Relaxed crystal structures

Nb2Ni3P4 (P-62m), relaxed in r2SCAN+rVV10:
{"group": "P-62m", "cell": {"a": 6.516, "c": 3.253}, "sites": [["Nb", "2c", "1/3", "2/3", 0], ["Ni", "3g", 0.2337, 0, 0.5], ["P", "1a", 0, 0, 0], ["P", "3g", 0.5946, 0, 0.5]]}

Nb2Ni3P4 (P-3m1), relaxed in r2SCAN+rVV10:
{"group": "P-3m1", "cell": {"a": 3.512, "c": 11.562}, "sites": [["Ni", "1a", 0, 0, 0], ["P", "2d", "1/3", "2/3", 0.1012], ["Nb", "2c", 0, 0, 0.2381], ["P", "2d", "1/3", "2/3", 0.3716], ["Ni", "2d", "1/3", "2/3", 0.567]]}

Nb2Ni3P4 (Cmce), relaxed in r2SCAN+rVV10:
{"group": "Cmce", "cell": {"a": 4.883, "b": 14.555, "c": 6.449}, "sites": [["Nb", "8f", 0, 0.111, 0.4248], ["Ni", "4a", 0, 0, 0], ["Ni", "8e", 0.25, 0.283, 0.25], ["P", "8e", 0.25, 0.4463, 0.25], ["P", "8f", 0, 0.1899, 0.0498]]}

Nb2Ni3P4 (P-3m1), relaxed in r2SCAN+rVV10:
{"group": "P-3m1", "cell": {"a": 3.548, "c": 11.371}, "sites": [["Ni", "1a", 0, 0, 0], ["P", "2d", "1/3", "2/3", 0.1016], ["Nb", "2c", 0, 0, 0.2396], ["P", "2d", "2/3", "1/3", 0.3754], ["Ni", "2d", "2/3", "1/3", 0.5749]]}

NbNiP2 (P-3m1), relaxed in r2SCAN+rVV10:
{"group": "P-3m1", "cell": {"a": 3.373, "c": 5.668}, "sites": [["Ni", "1a", 0, 0, 0], ["Nb", "1b", 0, 0, 0.5], ["P", "2d", "1/3", "2/3", 0.212]]}

Nb2Ni3P4 (P-3m1), relaxed in r2SCAN+rVV10:
{"group": "P-3m1", "cell": {"a": 7.135, "c": 5.801}, "sites": [["Nb", "1a", 0, 0, 0], ["Nb", "3e", 0.5, 0, 0], ["P", "2d", "1/3", "2/3", 0.2813], ["P", "6i", 0.8237, 0.1763, 0.2638], ["Ni", "6i", 0.836, 0.164, 0.6445]]}

Nb2Ni3P4 (P2/m), relaxed in r2SCAN+rVV10:
{"group": "P2/m", "cell": {"a": 12.395, "b": 3.598, "c": 5.793, "beta": 89.74}, "sites": [["Nb", "1f", 0, 0.5, 0.5], ["Nb", "1h", 0.5, 0.5, 0.5], ["Nb", "2m", 0.2432, 0, 0.4995], ["P", "2m", 0.0758, 0, 0.2323], ["P", "2n", 0.1556, 0.5, 0.7661], ["P", "2n", 0.329, 0.5, 0.2392], ["P", "2m", 0.4152, 0, 0.7648], ["Ni", "2n", 0.1602, 0.5, 0.1456], ["Ni", "2n", 0.3256, 0.5, 0.8524], ["Ni", "2m", 0.4147, 0, 0.149]]}

Nb2Ni3P4 (R-3m), relaxed in r2SCAN+rVV10:
{"group": "R-3m", "cell": {"a": 3.63, "c": 67.447}, "sites": [["P", "6c", 0, 0, 0.0159], ["Nb", "6c", 0, 0, 0.3707], ["P", "6c", 0, 0, 0.7266], ["Ni", "6c", 0, 0, 0.0668], ["Ni", "6c", 0, 0, 0.7596], ["P", "6c", 0, 0, 0.1007], ["Nb", "6c", 0, 0, 0.4567], ["P", "6c", 0, 0, 0.8127], ["Ni", "6c", 0, 0, 0.154]]}

Nb2Ni3P4 (P21/m), relaxed in r2SCAN+rVV10:
{"group": "P2_1/m", "cell": {"a": 12.261, "b": 3.53, "c": 5.742, "beta": 88.67}, "sites": [["Ni", "2e", 0.1138, 0.25, 0.9859], ["Nb", "2e", 0.1171, 0.25, 0.4935], ["P", "2e", 0.1946, 0.75, 0.2179], ["P", "2e", 0.0404, 0.75, 0.7838], ["Ni", "2e", 0.2921, 0.25, 0.1541], ["P", "2e", 0.2777, 0.25, 0.7641], ["Nb", "2e", 0.3679, 0.75, 0.4978], ["P", "2e", 0.4608, 0.25, 0.2388], ["Ni", "2e", 0.4487, 0.25, 0.8513]]}

Nb2Ni3P4 (P21/m), relaxed in r2SCAN+rVV10:
{"group": "P2_1/m", "cell": {"a": 48.787, "b": 3.518, "c": 5.747, "beta": 90.29}, "sites": [["Nb", "2e", 0.0292, 0.25, 0.5012], ["Nb", "2e", 0.0875, 0.75, 0.5028], ["Nb", "2e", 0.1455, 0.25, 0.5057], ["Nb", "2e", 0.2043, 0.75, 0.5064], ["Nb", "2e", 0.2672, 0.25, 0.5257], ["Nb", "2e", 0.3337, 0.75, 0.5263], ["Nb", "2e", 0.4004, 0.25, 0.5183], ["Nb", "2e", 0.4668, 0.75, 0.5066], ["Ni", "2e", 0.0292, 0.25, 0.0012], ["Ni", "2e", 0.0873, 0.75, 0.0029], ["Ni", "2e", 0.1458, 0.25, 1.0047], ["Ni", "2e", 0.2035, 0.75, 0.9974], ["P", "2e", 0.0476, 0.75, 0.2149], ["P", "2e", 0.0106, 0.75, 0.7871], ["P", "2e", 0.106, 0.25, 0.2165], ["P", "2e", 0.069, 0.25, 0.789], ["P", "2e", 0.1647, 0.75, 0.2196], ["P", "2e", 0.1273, 0.75, 0.7918], ["P", "2e", 0.2239, 0.25, 0.2359], ["P", "2e", 0.1855, 0.25, 0.7923], ["P", "2e", 0.2451, 0.75, 0.7855], ["Ni", "2e", 0.2482, 0.75, 0.1738], ["P", "2e", 0.2905, 0.75, 0.2679], ["Ni", "2e", 0.2886, 0.75, 0.879], ["P", "2e", 0.3122, 0.25, 0.7893], ["Ni", "2e", 0.3124, 0.25, 0.1731], ["P", "2e", 0.3557, 0.25, 0.2603], ["Ni", "2e", 0.3559, 0.25, 0.8715], ["P", "2e", 0.3791, 0.75, 0.7844], ["Ni", "2e", 0.3783, 0.75, 0.1705], ["P", "2e", 0.4218, 0.75, 0.2516], ["Ni", "2e", 0.4227, 0.75, 0.8644], ["P", "2e", 0.4455, 0.25, 0.7729], ["Ni", "2e", 0.4445, 0.25, 0.1597], ["P", "2e", 0.4881, 0.25, 0.2396], ["Ni", "2e", 0.4892, 0.25, 0.8528]]}

Nb2Ni3P4 (P21/m), relaxed in r2SCAN+rVV10:
{"group": "P2_1/m", "cell": {"a": 8.494, "b": 3.517, "c": 8.374, "beta": 94.75}, "sites": [["Ni", "2e", 0.1106, 0.25, 0.8799], ["Nb", "2e", 0.3623, 0.25, 0.1252], ["Nb", "2e", 0.8797, 0.25, 0.6222], ["P", "2e", 0.3061, 0.75, 0.9122], ["P", "2e", 0.9338, 0.75, 0.8497], ["Ni", "2e", 0.3754, 0.25, 0.7875], ["P", "2e", 0.1662, 0.25, 0.6039], ["P", "2e", 0.5811, 0.25, 0.6576], ["Ni", "2e", 0.374, 0.25, 0.4771]]}

Nb2Ni3P4 (C2/m), relaxed in r2SCAN+rVV10:
{"group": "C2/m", "cell": {"a": 13.2, "b": 3.512, "c": 6.213, "beta": 119.97}, "sites": [["Ni", "2a", 0, 0, 0], ["Nb", "4i", 0.2491, 0, 0.2568], ["P", "4i", 0.6123, 0, 0.9598], ["Ni", "4i", 0.0803, 0, 0.7297], ["P", "4i", 0.8844, 0, 0.5707]]}

Nb2Ni3P4 (Pnma), relaxed in r2SCAN+rVV10:
{"group": "Pnma", "cell": {"a": 24.698, "b": 3.521, "c": 5.783}, "sites": [["Nb", "4c", 0.0657, 0.25, 0.5003], ["Nb", "4c", 0.1846, 0.75, 0.4922], ["Ni", "4c", 0.2038, 0.75, -0.0073], ["P", "4c", 0.1078, 0.75, 0.2304], ["P", "4c", 0.2278, 0.25, 0.2252], ["P", "4c", 0.978, 0.25, 0.2381], ["P", "4c", 0.8461, 0.75, 0.2247], ["Ni", "4c", 0.1073, 0.75, 0.8515], ["Ni", "4c", 0.9767, 0.25, 0.8536]]}

NbNi2P2 (P-3m1), relaxed in r2SCAN+rVV10:
{"group": "P-3m1", "cell": {"a": 3.642, "c": 5.821}, "sites": [["Nb", "1a", 0, 0, 0], ["P", "2d", "1/3", "2/3", 0.262], ["Ni", "2d", "1/3", "2/3", 0.6475]]}

Nb2Ni3P4 (Pnma), relaxed in r2SCAN+rVV10:
{"group": "Pnma", "cell": {"a": 24.172, "b": 3.377, "c": 5.878}, "sites": [["Nb", "4c", 0.0567, 0.25, 0.0025], ["Nb", "4c", 0.1759, 0.25, 0.3261], ["Ni", "4c", 0.0622, 0.25, 0.5011], ["Ni", "4c", 0.2857, 0.25, 0.1748], ["Ni", "4c", 0.3548, 0.25, 0.4646], ["P", "4c", 0.1443, 0.25, 0.7272], ["P", "4c", 0.2673, 0.25, 0.5585], ["P", "4c", 0.4012, 0.25, 0.7853], ["P", "4c", 0.4796, 0.25, 0.2104]]}

Nb2Ni3P4 (Pnma), relaxed in r2SCAN:
{"group": "Pnma", "cell": {"a": 24.234, "b": 3.385, "c": 5.892}, "sites": [["Nb", "4c", 0.0567, 0.25, 0.0026], ["Nb", "4c", 0.1759, 0.25, 0.3271], ["Ni", "4c", 0.0622, 0.25, 0.501], ["Ni", "4c", 0.2855, 0.25, 0.1758], ["Ni", "4c", 0.3546, 0.25, 0.4649], ["P", "4c", 0.1444, 0.25, 0.7278], ["P", "4c", 0.2672, 0.25, 0.5592], ["P", "4c", 0.401, 0.25, 0.785], ["P", "4c", 0.4796, 0.25, 0.2112]]}

Nb2Ni3P4 (P-3m1), relaxed in r2SCAN:
{"group": "P-3m1", "cell": {"a": 3.557, "c": 11.396}, "sites": [["Ni", "1a", 0, 0, 0], ["P", "2d", "1/3", "2/3", 0.102], ["Nb", "2c", 0, 0, 0.2397], ["P", "2d", "2/3", "1/3", 0.3755], ["Ni", "2d", "2/3", "1/3", 0.5752]]}
